Relaxed surfaces of AgGeSiP3 (Cm)

Miller indices refer to the conventional cell with roughly a = 12.8 Å, b = 3.8 Å, c = 5.6 Å, beta = 115.8°. A slab's termination, or an adsorbate's site, needn't be the most stable one. Unless it was free, the lattice is the bulk crystal's, which may come from another functional.

A (001) slab (4 Ag, 4 Ge, 12 P and 4 Si atoms), relaxed in RPBE with the first 14 atoms held:
24
Lattice="6.7527 0 0 -2.1687 7.34 0 0 0 23.1753" pbc="T T F"
P 2.011 0.593 6.206
P 0.923 4.263 6.215
Ag 4.322 1.256 6.438
Ag 3.223 4.964 6.441
Si 1.408 2.406 7.568
Si 0.317 6.083 7.563
P 5.985 1.768 8.116
P 4.901 5.438 8.116
Ge 4.719 3.389 9.377
Ge 3.635 7.059 9.377
P 2.495 2.732 9.596
P 1.41 6.402 9.596
Ag 2.388 0.705 11.08
Ag 1.303 4.375 11.08
P -1.054 3.635 11.487
P 0.041 0.011 11.664
Si 5.595 1.738 12.815
Si 4.714 5.24 12.831
P 2.533 4.821 13.21
P 3.495 0.96 13.316
Ge 2.335 2.79 14.423
P -0.123 2.717 14.68
P -0.721 4.933 14.712
Ge 1.505 6.292 14.914

A (001) slab with N added as an adsorbate (4 Ag, 4 Ge, 1 N, 12 P and 4 Si atoms), relaxed in RPBE with the first 16 atoms held:
25
Lattice="6.7527 0 0 -2.1687 7.34 0 0 0 23.1753" pbc="T T F"
Ge 1.461 6.315 5.914
P -0.121 2.743 5.992
Ge 2.43 2.823 5.979
P -0.74 4.964 5.973
P 3.482 1.029 7.359
P 2.53 4.756 7.449
Si 5.608 1.749 7.853
Si 4.671 5.287 7.85
P 0.027 0.008 9.116
P -1.058 3.678 9.116
Ag 2.388 0.705 9.596
Ag 1.303 4.375 9.596
P 2.495 2.732 11.08
P 1.41 6.402 11.08
Ge 4.719 3.389 11.298
Ge 3.635 7.059 11.298
P 4.941 5.445 12.546
P 6.04 1.797 12.554
Si 0.274 6.262 13.025
Si 1.544 2.259 13.1
Ag 4.314 1.233 14.198
N 1.742 3.553 14.183
P 1.964 0.543 14.481
P 1.459 5.046 14.631
Ag 3.704 6.158 14.625

A (001) slab (4 Ag, 4 Ge, 12 P and 4 Si atoms), relaxed in RPBE with the first 16 atoms held:
24
Lattice="6.7527 0 0 -2.1687 7.34 0 0 0 23.1753" pbc="T T F"
Ge 1.461 6.315 5.914
P -0.121 2.743 5.992
Ge 2.43 2.823 5.979
P -0.74 4.964 5.973
P 3.482 1.029 7.359
P 2.53 4.756 7.449
Si 5.608 1.749 7.853
Si 4.671 5.287 7.85
P 0.027 0.008 9.116
P -1.058 3.678 9.116
Ag 2.388 0.705 9.596
Ag 1.303 4.375 9.596
P 2.495 2.732 11.08
P 1.41 6.402 11.08
Ge 4.719 3.389 11.298
Ge 3.635 7.059 11.298
P 6.036 1.78 12.517
P 4.953 5.457 12.516
Si 1.441 2.412 13.109
Si 0.354 6.094 13.115
Ag 4.374 1.25 14.199
Ag 3.27 4.978 14.196
P 2.058 0.605 14.47
P 0.969 4.275 14.458
